Relaxed structures from a DFT study of these cases:
- an O vacancy with added NH near the interface of amorphous SiO2 on amorphous InGaZnO4
- an O vacancy near the interface of amorphous SiO2 on amorphous InGaZnO4

They can include metastable forms and reference structures, such as a clean host or a free molecule. Learned potentials proposed many of the starting structures, and made any amorphous part.

A periodic cell (Ga20HIn20NO149Si35Zn20, charge +2), relaxed in r2SCAN:
246
Lattice="11 0 0 0 11 0 0 0 26.3236" pbc="T T T"
Si 9.313 10.099 0.137
O 7.62 9.974 0.198
O 4.713 10.28 0.164
O 6.705 1.896 0.401
O 9.747 0.561 0.537
O 1.555 7.473 0.547
Zn 8.821 2.162 0.632
O 4.632 3.756 0.583
Zn 0.457 5.789 0.607
Ga 6.274 0.163 0.744
O 2.145 2.502 0.756
O 2.047 10.408 0.837
In 5.405 5.802 0.936
O 9.553 6.006 1.055
O 6.639 7.478 1.19
O 10.001 9.034 1.183
In 8.635 7.576 1.921
Ga 0.928 8.753 1.892
Zn 3.015 3.879 1.98
In 1.884 1.009 2.216
O 9.06 3.232 2.22
O 1.081 4.737 2.218
O 6.078 10.814 2.519
O 4.322 5.418 2.698
Zn 4.623 9.399 2.66
O 2.73 8.471 2.838
Ga 10.705 3.627 2.891
O 10.985 7.502 3.103
O 6.033 2.866 3.188
O 0.739 10.261 3.174
O 3.517 10.945 3.33
O 0.482 2.046 3.393
Zn 7.881 2.493 3.514
O 3.174 2.552 3.458
Zn 3.689 7.01 3.741
O 8.179 8.558 3.708
Ga 5.577 4.534 3.799
O 7.039 5.653 3.948
Zn 0.834 5.928 3.883
Zn 7.418 10.298 3.876
In 5.043 1.226 3.998
O 5.156 8.251 4.25
Ga 2.268 9.84 4.154
O 8.572 0.83 4.277
O 10.38 4.551 4.53
In 10.665 0.612 4.684
In 9.988 8.188 4.804
O 2.436 6.164 4.948
Zn 6.846 7.423 4.884
Ga 2.577 2.227 5.176
O 6.181 10.91 5.297
O 1.776 0.578 5.426
In 8.42 4.96 5.402
O 4.792 4.602 5.465
O 7.318 3.16 5.61
O 2.684 9.022 5.72
O 10.604 9.846 5.796
O 4.288 1.907 5.934
O 8.619 6.982 5.905
Zn 5.033 9.324 5.952
O 0.208 7.021 6.136
O 10.119 1.875 6.343
O 1.894 3.566 6.302
Zn 10.894 3.677 6.328
Ga 3.18 4.994 6.287
In 7.918 1.233 6.377
Ga 1.923 7.525 6.493
Ga 5.656 3.51 6.739
O 6.224 7.941 6.918
O 9.463 4.773 7.318
In 2.043 10.498 7.255
O 3.04 6.402 7.449
Ga 10.013 6.64 7.529
O 8.193 10.507 7.495
O 4.291 10.153 7.573
Ga 4.551 0.974 7.657
O 6.171 1.839 7.655
O 6.607 4.91 7.682
Zn 10.061 9.833 7.653
O 4.031 3.918 7.907
Ga 7.53 8.827 7.858
O 1.595 8.644 8.198
O 2.799 1.258 8.255
Zn 10.388 1.679 8.337
Zn 5.656 6.604 8.334
O 9.227 8.141 8.341
Ga 2.424 3.042 8.442
O 0.348 0.019 8.466
O 8.523 2.206 8.516
Ga 7.99 4.026 8.597
O 0.588 3.25 8.762
O 0.362 6.165 8.805
In 2.293 6.954 9.392
Ga 6.867 1.442 9.47
O 4.365 7.624 9.479
O 6.855 9.077 9.573
O 5.101 0.687 9.732
Ga 10.789 4.666 9.671
In 4.783 9.598 9.734
Zn 4.87 4.125 9.814
O 6.651 3.288 9.947
Zn 0.964 9.629 9.941
O 8.95 4.889 9.953
O 3.173 3.049 10.244
O 6.272 6.09 10.416
O 3.476 5.57 10.577
O 2.856 10.116 10.72
In 8.446 9.463 10.821
O 10.34 10.312 10.774
In 3.176 1.124 10.918
O 7.745 0.693 10.97
O 1.388 8.015 11.084
Ga 7.926 5.883 11.19
O 0.561 4.974 11.329
Ga 4.772 6.737 11.299
O 9.824 2.558 11.383
Zn 2.394 4.261 11.524
O 8.985 7.326 11.627
Ga 10.588 0.902 11.723
In 7.797 2.789 11.774
O 1.29 1.584 11.91
O 4.752 8.497 12.03
In 0.161 6.895 12.349
O 5.769 2.538 12.382
Zn 10.661 3.821 12.631
O 7.614 4.729 12.599
In 2.692 8.945 12.697
O 7.551 9.422 12.722
O 3.641 1.131 13.018
O 4.552 5.725 13.072
O 9.916 0.057 13.291
Zn 7.898 0.265 13.277
O 2.175 6.874 13.387
Si 5.138 1.533 13.527
O 2.438 4.161 13.459
Ga 5.756 9.192 13.5
O 5.95 0.122 13.639
O 10.252 5.485 13.639
Zn 8.513 7.908 13.553
O 10.404 8.409 13.654
O 1.365 10.207 13.717
In 1.893 1.959 13.934
O 8.211 2.097 13.908
In 5.95 4.261 13.864
Si 3.095 5.621 13.884
Si 10.821 9.917 14.072
O 10.857 2.635 14.154
O 6.655 7.782 14.409
O 4.071 9.207 14.49
O 5.15 2.533 14.787
Si 9.426 2.521 14.917
Si 9.746 5.432 15.175
O 8.647 6.637 15.384
O 9.047 4.003 15.48
O 6.339 5.305 15.535
O 3.405 5.653 15.477
Si 6.998 6.735 15.622
O 10.358 10.079 15.631
O 2.179 1.973 15.905
O 0.005 5.65 16.145
Si 4.018 9.639 16.061
O 9.542 1.543 16.202
O 5.336 10.581 16.278
O 2.701 10.452 16.497
O 7.895 10.628 16.579
Si 9.492 10.982 16.636
O 4.366 3.725 17.018
Si 3.559 5.137 17.002
Si 2.463 0.956 17.087
O 6.652 7.402 17.052
O 4.215 8.42 17.083
Si 6.498 0.002 17.261
O 6.332 1.737 17.326
H 7.139 2.267 17.433
O 2.078 4.942 17.627
Si 0.553 5.501 17.647
O 3.843 1.323 17.922
Si 5.258 7.477 17.885
Si 4.865 2.542 17.96
O 4.462 6.078 17.965
O 9.99 10.76 18.142
O 1.288 1.002 18.183
O 0.542 6.986 18.293
O 10.583 4.524 18.501
O 6.364 10.566 18.79
Si 10.95 0.728 19.027
O 10.065 2.064 19.27
O 5.715 8.077 19.326
N 5.452 3.205 19.363
O 2.562 8.04 19.667
Si 10.356 3.564 19.784
Si 1.084 7.372 19.756
Si 5.794 9.58 19.96
O 0.335 0.055 20.426
O 4.266 9.933 20.351
O 3.135 4.156 20.455
O 0.105 8.432 20.484
O 1.195 6.023 20.629
O 0.692 3.475 20.681
Si 4.718 3.948 20.684
O 9.132 4.102 20.717
O 5.315 5.433 20.935
Si 3.272 8.793 20.923
Si 1.745 4.596 21.127
Si 0.569 9.745 21.329
O 6.657 9.753 21.299
O 4.028 7.671 21.825
O 2.12 9.55 21.758
O 4.953 3.023 21.996
Si 5.011 6.436 22.165
Si 8.818 3.971 22.301
O 7.528 3.038 22.544
O 6.453 7.014 22.558
O 1.9 4.704 22.723
O 10.754 9.901 22.689
Si 6.688 10.373 22.823
O 6.02 0.847 22.853
O 8.895 8.063 22.89
Si 6.091 2.442 22.995
O 10.15 3.424 23.033
O 8.528 5.42 23.03
O 8.264 10.617 23.139
Si 7.869 6.893 23.282
O 4.359 5.541 23.376
Si 9.402 9.518 23.434
Si 2.903 5.038 23.931
O 6.006 9.418 23.91
O 5.745 2.898 24.515
Si 10.559 3.419 24.606
O 2.953 3.67 24.812
O 2.346 6.324 24.76
O 0.721 2.325 24.851
O 7.629 6.937 24.898
O 9.713 9.497 25.011
O 2.827 9.07 25.106
O 2.98 0.9 25.175
O 10.895 4.909 25.212
O 9.12 3.152 25.352
Si 2.23 2.348 25.459
In 8.714 5.253 25.685
Si 2.75 7.558 25.731
In 6.188 8.446 25.67
Si 3.127 10.452 25.94
Si 5.928 3.215 26.092
O 4.309 7.269 26.199
O 6.866 4.548 26.321

A periodic cell (Ga20HIn20NO149Si35Zn20, charge +3, net moment 1 μB), relaxed in r2SCAN:
246
Lattice="11 0 0 0 11 0 0 0 26.3236" pbc="T T T"
O 6.825 4.532 0.042
Si 9.282 10.117 0.122
O 7.586 9.993 0.217
O 4.617 10.322 0.29
O 6.652 1.895 0.418
O 9.728 0.585 0.484
Zn 8.775 2.169 0.614
O 4.564 3.769 0.569
Zn 0.452 5.829 0.609
O 1.548 7.498 0.588
O 2 2.554 0.721
Ga 6.235 0.159 0.784
O 1.919 10.425 0.824
In 5.398 5.818 0.953
O 9.571 6.022 1.15
O 6.752 7.415 1.141
O 9.979 9.063 1.172
Zn 2.958 3.944 1.913
Ga 0.869 8.83 1.903
In 8.685 7.616 2.052
In 1.759 1.06 2.176
O 9.082 3.19 2.228
O 1.051 4.8 2.245
Zn 4.516 9.48 2.63
O 6.059 10.885 2.582
O 4.302 5.471 2.691
Ga 10.679 3.693 2.932
O 2.581 8.548 2.885
O 3.416 0.017 3.238
O 6.048 2.99 3.181
O 10.843 7.592 3.156
O 0.643 10.374 3.186
O 3.142 2.613 3.337
O 0.522 2.159 3.543
Zn 7.863 2.52 3.53
Zn 3.591 7.059 3.675
In 4.94 1.349 3.824
Ga 5.577 4.643 3.816
O 8.116 8.657 3.814
Zn 0.746 6.025 3.904
O 7.077 5.733 3.954
O 5.09 8.27 4.138
Zn 7.241 10.366 4.098
Ga 2.188 9.964 4.188
O 8.477 0.871 4.386
O 10.317 4.631 4.556
In 10.615 0.659 4.736
O 2.373 6.242 4.931
Zn 6.773 7.473 4.859
In 9.927 8.296 4.913
Ga 2.461 2.328 5.03
O 1.827 0.628 5.415
O 5.755 10.982 5.381
O 4.825 4.814 5.486
In 8.391 5.051 5.468
O 4.288 2.168 5.742
O 7.275 3.249 5.679
O 2.697 9.085 5.724
Zn 4.822 9.161 5.925
O 10.79 9.885 5.851
O 8.604 7.065 6.055
O 1.877 3.64 6.216
Ga 3.149 5.071 6.245
O 0.174 7.069 6.178
O 10.131 1.951 6.379
Zn 10.896 3.754 6.351
In 7.993 1.397 6.484
Ga 1.884 7.604 6.505
Ga 5.586 3.574 6.719
O 6.174 7.927 6.851
Ga 4.684 0.811 6.993
O 8.251 10.408 7.055
In 2.034 10.561 7.301
O 9.437 4.814 7.386
O 3.008 6.462 7.43
Ga 9.992 6.709 7.587
O 4.331 10.112 7.624
O 6.082 1.804 7.683
Ga 7.509 8.868 7.713
Zn 10.079 9.924 7.683
O 6.57 4.91 7.764
O 4.001 3.992 7.858
O 3.035 1.258 8.062
O 1.593 8.675 8.205
Zn 5.669 6.633 8.311
Zn 10.404 1.743 8.393
Ga 2.489 2.966 8.358
O 0.371 0.096 8.513
O 8.457 2.192 8.546
O 9.188 8.224 8.453
Ga 7.985 4.044 8.627
O 0.646 3.282 8.679
O 0.331 6.232 8.867
In 2.339 6.972 9.384
O 6.902 9.318 9.412
Ga 6.705 1.528 9.487
O 4.412 7.646 9.47
Ga 10.847 4.663 9.645
Zn 4.83 4.131 9.722
In 4.812 9.644 9.715
O 6.598 3.338 10.034
O 8.997 4.748 10.034
Zn 0.989 9.59 9.965
O 5.231 0.64 10.233
O 3.164 2.995 10.192
O 6.44 6.296 10.416
O 3.591 5.546 10.534
In 8.537 9.061 10.653
O 2.853 10.09 10.715
O 10.28 10.18 10.725
In 3.192 1.094 10.917
O 7.737 0.836 11.002
O 1.466 7.949 11.114
Ga 8.002 5.831 11.211
O 0.651 4.862 11.296
Ga 4.856 6.759 11.258
O 9.852 2.393 11.351
Zn 2.533 4.237 11.528
O 9.135 7.208 11.621
Ga 10.591 0.728 11.675
In 7.872 2.845 11.843
O 1.288 1.424 11.912
O 4.793 8.492 12.015
In 0.284 6.774 12.372
O 5.763 2.588 12.534
Zn 10.915 3.644 12.609
O 7.617 4.744 12.637
O 7.592 9.325 12.555
In 2.757 8.912 12.705
O 3.669 1.017 13.037
O 4.607 5.789 13.06
Zn 7.985 0.154 13.193
O 9.977 10.949 13.297
O 2.5 4.212 13.424
Si 5.156 1.395 13.517
O 2.226 6.909 13.46
Zn 8.595 7.9 13.529
Ga 5.829 9.126 13.471
O 6.042 0.057 13.598
O 10.33 5.345 13.585
O 10.502 8.315 13.642
O 1.402 10.186 13.818
O 8.282 2.016 13.858
In 5.957 4.369 13.883
Si 3.148 5.633 13.892
In 1.785 1.43 13.991
O 10.928 2.506 14.14
Si 10.841 9.814 14.116
O 6.785 7.808 14.454
O 4.135 9.189 14.474
O 5.26 2.502 14.723
Si 9.477 2.426 14.897
Si 9.829 5.336 15.122
O 8.75 6.559 15.346
O 9.128 3.917 15.45
O 3.524 5.612 15.472
O 6.406 5.32 15.561
O 10.328 9.937 15.648
Si 7.121 6.729 15.651
O 2.372 1.846 15.85
O 0.098 5.569 16.084
Si 4.118 9.591 16.066
O 9.656 1.432 16.153
O 5.388 10.571 16.253
O 2.793 10.365 16.568
O 7.897 10.595 16.586
Si 9.48 10.897 16.633
O 4.465 3.666 17.009
Si 3.678 5.077 16.996
O 4.351 8.333 17.031
Si 2.582 0.895 17.117
O 6.801 7.341 17.11
Si 6.515 0.098 17.27
O 6.364 1.715 17.352
O 2.171 4.933 17.612
Si 0.651 5.482 17.582
Si 5.03 2.468 17.924
Si 5.37 7.422 17.893
O 3.862 1.35 18.022
O 4.575 6.017 17.974
O 1.317 0.948 18.118
O 10.02 10.668 18.131
O 0.559 6.961 18.232
O 10.663 4.498 18.459
O 6.38 10.519 18.776
Si 0.005 0.63 18.968
O 10.143 2.001 19.198
N 5.494 3.205 19.413
O 5.753 8.033 19.351
O 2.553 8.037 19.619
Si 10.468 3.475 19.662
Si 1.075 7.38 19.698
Si 5.808 9.561 19.941
H 8.166 3.768 20.088
O 4.269 9.897 20.329
O 0.37 0.039 20.405
O 0.088 8.429 20.432
O 3.062 4.118 20.457
O 9.002 3.9 20.581
O 1.165 6.032 20.584
Si 4.644 3.913 20.713
O 0.584 3.534 20.784
Si 3.26 8.773 20.889
O 5.265 5.388 20.966
Si 1.712 4.64 21.15
Si 0.562 9.721 21.309
O 6.628 9.744 21.315
O 2.108 9.512 21.74
O 3.967 7.631 21.804
O 4.838 2.981 22.023
Si 4.967 6.426 22.171
Si 8.712 3.95 22.324
O 7.413 3.05 22.481
O 6.395 7.041 22.552
O 1.863 4.788 22.737
O 8.492 5.482 22.718
O 10.735 9.889 22.662
Si 6.671 10.368 22.829
O 5.974 0.831 22.881
O 8.847 8.094 22.854
Si 5.986 2.421 23.011
O 10.062 3.447 22.998
O 8.25 10.652 23.116
Si 7.844 6.897 23.204
O 4.338 5.544 23.405
Si 9.373 9.536 23.41
Si 2.881 5.055 23.957
O 6.028 9.42 23.954
O 5.717 2.91 24.527
Si 10.49 3.459 24.591
O 0.652 2.357 24.78
O 2.905 3.656 24.784
O 2.35 6.315 24.837
O 7.65 6.835 24.822
O 9.652 9.491 24.995
O 2.814 9.082 25.138
O 2.91 0.91 25.198
O 10.827 4.942 25.202
O 9.047 3.19 25.326
Si 2.147 2.357 25.433
In 6.269 8.401 25.67
In 8.68 5.274 25.829
Si 2.751 7.577 25.78
Si 3.06 10.468 25.98
Si 5.874 3.213 26.112
O 4.322 7.312 26.244

A periodic cell (Ga20HIn20NO149Si35Zn20, charge +3, net moment 1 μB), relaxed in r2SCAN:
246
Lattice="11 0 0 0 11 0 0 0 26.3236" pbc="T T T"
O 6.872 4.549 0.019
Si 9.322 10.111 0.141
O 7.626 9.979 0.194
O 4.688 10.268 0.228
O 6.706 1.899 0.437
O 9.748 0.562 0.595
O 4.634 3.763 0.612
Zn 0.459 5.786 0.604
O 1.564 7.466 0.561
Ga 6.283 0.16 0.746
Zn 8.819 2.166 0.659
O 2.14 2.501 0.755
O 2.006 10.39 0.83
In 5.415 5.811 0.939
O 9.554 5.997 1.067
O 6.633 7.5 1.209
O 10.008 9.026 1.172
In 8.639 7.58 1.918
Ga 0.921 8.762 1.874
Zn 3.018 3.876 1.973
In 1.84 1.008 2.194
O 1.085 4.733 2.221
O 9.054 3.218 2.263
O 6.083 10.819 2.524
Zn 4.587 9.431 2.56
O 4.339 5.438 2.71
O 2.757 8.485 2.833
Ga 10.706 3.633 2.9
O 0.005 7.514 3.108
O 6.044 2.867 3.215
O 0.732 10.253 3.186
O 3.49 10.964 3.269
O 0.468 2.039 3.401
O 3.171 2.57 3.463
Zn 7.885 2.477 3.559
Zn 3.687 7.017 3.721
O 8.202 8.569 3.711
Ga 5.591 4.543 3.801
O 7.054 5.668 3.947
Zn 0.849 5.936 3.874
Zn 7.376 10.277 3.918
In 5.01 1.228 3.955
Ga 2.28 9.859 4.149
O 5.178 8.262 4.256
O 8.524 0.806 4.379
O 10.403 4.564 4.537
In 10.669 0.604 4.693
In 10.011 8.213 4.805
O 2.45 6.178 4.948
Zn 6.875 7.427 4.881
Ga 2.592 2.235 5.18
O 6.007 10.763 5.249
O 1.814 0.57 5.412
In 8.451 4.984 5.395
O 4.822 4.621 5.472
O 7.356 3.183 5.623
O 2.748 9.017 5.709
O 10.694 9.844 5.824
O 4.319 1.918 5.918
O 8.622 7.009 5.904
Zn 4.926 9.245 5.964
O 0.219 7.03 6.135
O 1.927 3.578 6.309
Zn 10.93 3.708 6.339
Ga 3.206 5.007 6.279
O 10.213 1.885 6.365
In 8.066 1.343 6.476
Ga 1.935 7.53 6.497
Ga 5.678 3.513 6.737
O 6.208 7.94 6.91
O 9.486 4.793 7.311
In 2.018 10.507 7.251
O 3.066 6.411 7.447
O 8.199 10.489 7.391
Ga 10.029 6.656 7.536
Ga 4.567 0.965 7.62
O 6.202 1.817 7.637
O 4.312 10.141 7.574
O 6.626 4.912 7.69
Zn 10.058 9.837 7.663
Ga 7.524 8.838 7.85
O 4.067 3.917 7.909
O 2.81 1.259 8.221
O 1.62 8.651 8.188
Zn 5.665 6.593 8.334
O 9.221 8.148 8.333
Zn 10.451 1.708 8.396
Ga 2.458 3.05 8.432
O 0.346 0.009 8.504
O 8.559 2.222 8.51
Ga 8.009 4.041 8.608
O 0.625 3.277 8.764
O 0.389 6.19 8.804
In 2.32 6.963 9.395
Ga 6.848 1.447 9.459
O 4.389 7.631 9.477
O 6.87 9.118 9.568
O 5.078 0.701 9.719
Ga 10.826 4.692 9.672
Zn 4.888 4.127 9.817
In 4.797 9.606 9.766
O 8.987 4.909 9.935
O 6.669 3.285 9.952
Zn 0.968 9.622 9.964
O 3.182 3.052 10.241
O 6.299 6.094 10.43
O 3.502 5.571 10.575
O 2.866 10.116 10.738
O 10.341 10.299 10.805
O 7.718 0.689 10.932
In 3.157 1.127 10.905
In 8.419 9.504 10.877
O 1.417 8.013 11.095
Ga 7.971 5.897 11.171
O 0.58 4.979 11.338
Ga 4.791 6.75 11.291
O 9.843 2.536 11.379
Zn 2.416 4.267 11.536
O 8.999 7.348 11.637
Ga 10.597 0.884 11.752
In 7.821 2.722 11.778
O 1.301 1.557 11.92
O 4.777 8.507 12.025
O 5.772 2.626 12.444
In 0.186 6.9 12.364
Zn 10.637 3.837 12.624
O 7.714 4.699 12.553
In 2.704 8.939 12.728
O 7.58 9.425 12.805
O 3.662 1.196 13.015
O 4.569 5.739 13.071
O 9.943 0.049 13.329
O 2.2 6.863 13.409
Zn 7.95 0.214 13.498
Si 5.171 1.512 13.475
O 2.487 4.143 13.464
Ga 5.77 9.155 13.525
O 5.965 0.124 13.624
O 10.274 5.497 13.647
Zn 8.545 7.883 13.584
O 10.44 8.402 13.675
In 6.038 4.359 13.769
O 1.384 10.216 13.762
In 1.862 1.93 13.945
Si 3.118 5.607 13.908
O 8.214 2.091 13.951
O 10.859 2.65 14.137
Si 10.842 9.905 14.124
O 6.638 7.708 14.392
O 4.076 9.207 14.483
O 5.239 2.479 14.819
Si 9.448 2.528 14.948
Si 9.774 5.438 15.186
O 8.656 6.632 15.383
O 9.073 4.014 15.486
O 6.371 5.245 15.522
O 3.446 5.607 15.496
H 5.69 2.195 15.639
Si 7.004 6.695 15.628
O 10.331 10.049 15.666
O 2.287 1.944 15.885
Si 4.02 9.612 16.074
O 9.643 1.533 16.196
O 0.03 5.66 16.152
O 5.348 10.518 16.278
O 2.705 10.423 16.527
O 7.861 10.708 16.515
Si 9.463 10.99 16.652
Si 3.573 5.101 17.034
Si 2.435 0.93 17.102
O 4.367 3.688 17.083
O 6.648 7.353 17.05
O 4.196 8.355 17.053
Si 6.473 0.101 17.256
O 6.199 1.734 17.254
O 2.082 4.931 17.643
Si 0.56 5.497 17.662
Si 4.876 2.438 17.933
Si 5.255 7.457 17.886
O 3.732 1.324 18.042
O 4.48 6.045 17.995
O 1.173 0.988 18.086
O 9.898 10.751 18.177
O 0.549 6.982 18.306
O 10.579 4.525 18.506
O 6.382 10.59 18.78
Si 10.892 0.722 19.02
O 10.036 2.066 19.296
O 5.717 8.091 19.308
N 5.342 3.134 19.439
O 2.568 8.033 19.675
Si 10.33 3.567 19.787
Si 1.083 7.382 19.766
Si 5.803 9.602 19.934
O 4.269 9.945 20.327
O 0.358 0.066 20.403
O 3.114 4.185 20.491
O 0.107 8.449 20.483
O 0.668 3.485 20.69
O 9.115 4.117 20.73
O 1.176 6.042 20.662
Si 4.67 3.97 20.793
Si 3.281 8.809 20.914
O 5.326 5.43 20.954
Si 1.703 4.609 21.153
Si 0.578 9.764 21.32
O 6.643 9.753 21.297
O 4.047 7.692 21.821
O 2.129 9.562 21.753
O 4.914 3.022 22.062
Si 5.018 6.459 22.177
Si 8.807 3.975 22.312
O 7.498 3.064 22.554
O 6.464 7.014 22.579
O 1.877 4.695 22.748
O 10.755 9.928 22.675
Si 6.681 10.372 22.818
O 6.017 0.849 22.86
O 8.911 8.07 22.914
Si 6.083 2.438 23.03
O 10.13 3.407 23.045
O 8.538 5.422 23.06
O 8.255 10.617 23.137
Si 7.884 6.901 23.299
O 4.344 5.55 23.369
Si 9.411 9.539 23.431
Si 2.897 5.034 23.941
O 5.995 9.43 23.922
O 5.747 2.885 24.552
Si 10.555 3.406 24.612
O 0.725 2.316 24.848
O 2.965 3.662 24.818
O 2.344 6.312 24.781
O 7.639 6.943 24.918
O 9.734 9.545 25.008
O 2.831 9.062 25.112
O 2.984 0.89 25.191
O 10.894 4.897 25.217
O 9.124 3.14 25.376
Si 2.232 2.341 25.457
In 8.72 5.246 25.687
Si 2.755 7.551 25.74
In 6.201 8.443 25.666
Si 3.112 10.44 25.951
Si 5.932 3.215 26.122
O 4.317 7.269 26.203

A periodic cell (Ga20HIn20NO149Si35Zn20, charge +4), relaxed in r2SCAN:
246
Lattice="11 0 0 0 11 0 0 0 26.3236" pbc="T T T"
Si 9.302 10.101 0.116
O 7.611 9.972 0.202
O 4.694 10.281 0.158
O 6.68 1.889 0.344
O 9.735 0.573 0.489
O 4.606 3.753 0.547
Zn 8.79 2.161 0.586
Zn 0.476 5.801 0.596
O 1.565 7.479 0.563
Ga 6.253 0.16 0.725
O 2.112 2.504 0.736
O 2.03 10.4 0.837
In 5.398 5.792 0.927
O 9.58 5.995 1.101
O 6.686 7.434 1.155
O 10.003 9.052 1.171
In 8.66 7.589 1.933
Ga 0.93 8.777 1.882
Zn 3.001 3.878 1.962
In 1.869 1.016 2.205
O 9.047 3.223 2.182
O 1.077 4.738 2.204
O 6.063 10.824 2.508
Zn 4.601 9.418 2.65
O 4.312 5.421 2.686
O 2.739 8.487 2.847
Ga 10.691 3.631 2.866
O 10.979 7.525 3.102
O 6.029 2.881 3.17
O 0.731 10.27 3.176
O 3.505 10.959 3.327
O 0.463 2.051 3.379
O 3.162 2.558 3.448
Zn 7.874 2.502 3.499
Zn 3.681 7.01 3.73
O 8.175 8.583 3.706
Ga 5.567 4.544 3.794
O 7.027 5.668 3.945
Zn 0.821 5.934 3.858
Zn 7.401 10.314 3.865
In 5.031 1.244 3.982
Ga 2.26 9.86 4.161
O 8.557 0.842 4.284
O 5.165 8.248 4.254
O 10.365 4.552 4.509
In 10.661 0.621 4.678
In 9.986 8.211 4.804
O 2.417 6.178 4.941
Zn 6.852 7.436 4.887
Ga 2.573 2.235 5.171
O 6.158 10.905 5.28
O 1.772 0.583 5.426
In 8.416 4.964 5.394
O 4.784 4.614 5.46
O 7.31 3.168 5.596
O 2.69 9.03 5.723
O 10.611 9.863 5.804
O 4.286 1.916 5.926
O 8.589 6.996 5.868
Zn 5.012 9.325 5.95
O 0.187 7.035 6.137
O 10.126 1.88 6.349
O 1.888 3.574 6.295
Zn 10.893 3.692 6.312
Ga 3.171 5.001 6.281
In 7.923 1.254 6.382
Ga 1.915 7.526 6.473
Ga 5.646 3.518 6.731
O 6.234 7.952 6.913
O 9.464 4.796 7.304
In 2.032 10.503 7.259
O 3.033 6.415 7.437
O 8.182 10.523 7.499
Ga 4.545 0.976 7.647
O 6.166 1.844 7.643
Ga 10.029 6.643 7.552
O 4.305 10.152 7.568
O 6.604 4.91 7.686
Zn 10.05 9.843 7.654
O 4.027 3.926 7.905
Ga 7.529 8.842 7.88
O 2.791 1.256 8.246
O 1.588 8.657 8.207
Zn 10.388 1.691 8.344
Zn 5.668 6.598 8.338
O 9.229 8.145 8.319
Ga 2.426 3.044 8.444
O 0.331 0.021 8.495
O 8.526 2.229 8.493
Ga 7.985 4.039 8.608
O 0.59 3.25 8.765
O 0.378 6.168 8.81
Ga 6.856 1.447 9.438
In 2.308 6.96 9.384
O 4.383 7.616 9.472
O 6.864 9.071 9.598
O 5.089 0.688 9.723
Ga 10.795 4.67 9.668
Zn 4.88 4.131 9.816
In 4.79 9.595 9.752
O 8.96 4.901 9.947
O 6.655 3.274 9.964
Zn 0.957 9.618 9.951
O 3.184 3.046 10.244
O 6.271 6.058 10.426
O 3.47 5.578 10.582
O 2.856 10.107 10.721
O 10.353 10.3 10.812
O 7.736 0.683 10.907
In 3.173 1.118 10.923
In 8.421 9.511 10.88
O 1.397 8.008 11.085
Ga 7.93 5.864 11.205
O 0.548 4.961 11.337
Ga 4.784 6.729 11.31
O 9.819 2.52 11.4
Zn 2.385 4.257 11.512
O 8.954 7.334 11.649
Ga 10.61 0.881 11.773
In 7.793 2.714 11.804
O 1.3 1.591 11.922
O 4.782 8.5 12.026
O 5.778 2.531 12.44
In 0.172 6.891 12.354
Zn 10.623 3.82 12.626
O 7.648 4.677 12.595
In 2.715 8.934 12.71
O 7.58 9.466 12.812
O 3.639 1.102 13.026
O 4.575 5.714 13.067
O 9.921 0.034 13.333
O 2.453 4.149 13.443
O 2.198 6.857 13.396
Ga 5.76 9.178 13.532
Zn 7.925 0.225 13.58
Si 5.116 1.521 13.564
O 10.247 5.483 13.63
Zn 8.526 7.895 13.576
O 5.955 0.129 13.695
O 10.417 8.387 13.661
O 1.374 10.19 13.7
In 1.907 1.989 13.946
In 5.984 4.267 13.873
Si 3.12 5.599 13.879
O 8.226 2.09 13.982
O 10.863 2.647 14.137
Si 10.846 9.887 14.099
O 6.672 7.741 14.393
O 4.086 9.175 14.493
O 5.08 2.572 14.793
Si 9.466 2.522 14.971
Si 9.776 5.436 15.178
O 8.675 6.636 15.405
O 9.105 4.008 15.526
O 6.373 5.29 15.547
O 3.458 5.576 15.471
Si 7.022 6.724 15.634
O 10.402 10.031 15.657
O 2.201 1.985 15.917
O 0.07 5.668 16.105
Si 4.051 9.617 16.073
O 9.681 1.512 16.207
O 5.389 10.498 16.284
O 2.736 10.454 16.469
O 7.92 10.64 16.468
Si 9.509 10.956 16.627
Si 3.618 5.099 17.006
Si 2.488 0.943 17.086
O 4.503 3.717 17.083
O 6.656 7.397 17.052
O 4.193 8.377 17.085
Si 6.546 0.05 17.244
O 6.372 1.666 17.371
O 2.124 4.897 17.613
Si 0.628 5.523 17.596
O 3.82 1.346 17.948
Si 5.021 2.404 17.875
Si 5.262 7.467 17.889
O 4.484 6.054 17.977
O 1.285 0.929 18.158
O 9.957 10.709 18.152
O 0.611 6.995 18.256
O 10.619 4.554 18.459
O 6.479 10.461 18.746
Si 10.952 0.659 18.997
O 10.107 2.046 19.203
N 5.404 3.28 19.291
O 5.716 8.027 19.344
Si 10.459 3.517 19.655
Si 1.121 7.41 19.724
O 2.604 8.053 19.651
Si 5.854 9.552 19.926
H 8.207 4.022 20.112
O 4.327 9.941 20.323
O 0.303 0.084 20.444
O 0.135 8.469 20.437
O 3.064 4.147 20.462
O 9.045 4.008 20.613
O 1.18 6.062 20.614
O 0.603 3.546 20.747
Si 4.646 3.97 20.656
O 5.271 5.434 20.925
Si 3.308 8.829 20.898
Si 1.706 4.654 21.154
O 6.693 9.718 21.288
Si 0.589 9.762 21.32
O 2.151 9.602 21.713
O 4.012 7.692 21.831
O 4.952 2.967 21.889
Si 4.98 6.45 22.16
Si 8.769 3.955 22.358
O 7.482 3.032 22.467
O 6.43 7 22.554
O 1.849 4.747 22.743
O 10.789 9.869 22.694
O 6.019 0.819 22.83
Si 6.721 10.352 22.799
O 8.524 5.455 22.857
O 8.88 8.079 22.855
Si 6.046 2.406 22.957
O 10.13 3.428 22.987
O 8.294 10.64 23.104
Si 7.863 6.907 23.245
O 4.329 5.526 23.351
Si 9.412 9.522 23.413
Si 2.885 5.037 23.942
O 6.066 9.4 23.907
O 5.719 2.91 24.458
Si 10.54 3.433 24.588
O 0.694 2.336 24.82
O 2.937 3.645 24.779
O 2.349 6.303 24.805
O 7.66 6.888 24.86
O 9.688 9.48 24.996
O 2.817 9.063 25.102
O 2.949 0.89 25.164
O 10.861 4.921 25.193
O 9.083 3.165 25.295
Si 2.203 2.337 25.442
Si 2.759 7.56 25.745
In 6.216 8.429 25.665
In 8.705 5.258 25.757
Si 3.11 10.445 25.934
Si 5.898 3.21 26.05
O 4.324 7.281 26.202
O 6.842 4.536 26.289
